Crystal record: La2Pd2Ge (Immm)

The starting structure is a guess, made by putting other elements into a known structure and scaling its cell.

Method
r2SCAN: meta-GGA DFT (our DFT code), gave the structure
PBEsol: plane-wave DFT (our DFT code), relaxed for itself

Computing times, on virtual CPUs of a shared AMD EPYC server
Method | k-points | One run
r2SCAN (our DFT code) | 10×10×10 | 74 s on 1 CPU
PBEsol (our DFT code) | 10×10×10 | 53 s on 1 CPU
OFR2 (VASP) | 10×10×10 | not given
HSE06 (our DFT code) | 8×8×8 | 33 s on 8 CPUs
PBEsol+DMFT (w2dynamics) | 8×8×8 | not given
One run is the wall time to compute the 5-atom cell from scratch, at fixed geometry with those k-points, plus any analysis of its bands, orbitals and charges, which differs between methods. DMFT's k-points and times are for primitive cells, which can have fewer atoms, and one run covers its bands and all the iterations of its loop.

The plasma energy is the unscreened one, from the bands' slopes on the Fermi surface, which was sampled on a fine grid of its own, and not on the k-mesh. It is not the plasmon's energy, which is shifted by transitions between bands. Among metals that have been measured, Drude fits to optical data mostly come within 10% of such values for simple and noble metals. They are up to about 40% lower for transition metals and their compounds, and lower still for strongly correlated ones. The mean over directions is a root mean square. The resistivity is only the part that phonons cause in a perfect, ordered crystal, by the Boltzmann equation with harmonic phonons and no thermal expansion. In tests, half of 74 compounds measured 1.1 to 2 times r2SCAN's value, or 1.2 to 2.1 times PBEsol's, in part from their defects. A quarter measured more, carbides often several times as much, and a few about a third less than was computed. The mean over directions is the inverse of the mean conductivity, and is near a polycrystal's value.

Properties
Property | Method and value
Formation energy (eV/atom) | r2SCAN gives −0.917, PBEsol gives −0.868
Volume per atom (Å³) | r2SCAN gives 22.74, PBEsol gives 21.91
Resistivity from phonons at 300 K (mean over directions), in μΩ cm | r2SCAN gives 48.6, PBEsol gives 43.4
Drude plasma energy (mean over directions), in eV | r2SCAN gives 2.46, PBEsol gives 2.69

It has no band gap in r2SCAN. It has none in HSE06 either. With a finer grid through the Fermi surface, r2SCAN gives a Drude plasma energy (mean over directions) of 2.51 eV. LDA in the program GPAW has no result, as it didn't converge within the allowed steps. SCAN in the program GPAW has no result, as it didn't converge within the allowed steps. Dynamical mean-field theory (PBEsol+DMFT in w2dynamics; U = 5.1 eV and J = 0.7 eV on Pd d; no 4f states) describes the paramagnet at 600 K. Such results depend on U and J. The paramagnet is a Fermi liquid. It has a mass enhancement of 1.0 and no large unscreened d moment.

Stability
At 0 K, r2SCAN finds no imaginary vibration in a supercell of 320 atoms, though the machine-learned potential MACE-MPA-0 finds it unstable, with imaginary vibration in a supercell of 40 atoms (down to 38i cm⁻¹).

Structure
The crystal is orthorhombic (Immm). Its primitive cell in POSCAR format:
La2Pd2Ge
1.0
-2.3168 2.8772 4.264
2.3168 -2.8772 4.264
2.3168 2.8772 -4.264
Ge Pd La
1 2 2
Direct
0 0.5 0.5
0.2615 0 0.2615
0.7385 0 0.7385
0.2985 0.2985 0
0.7015 0.7015 0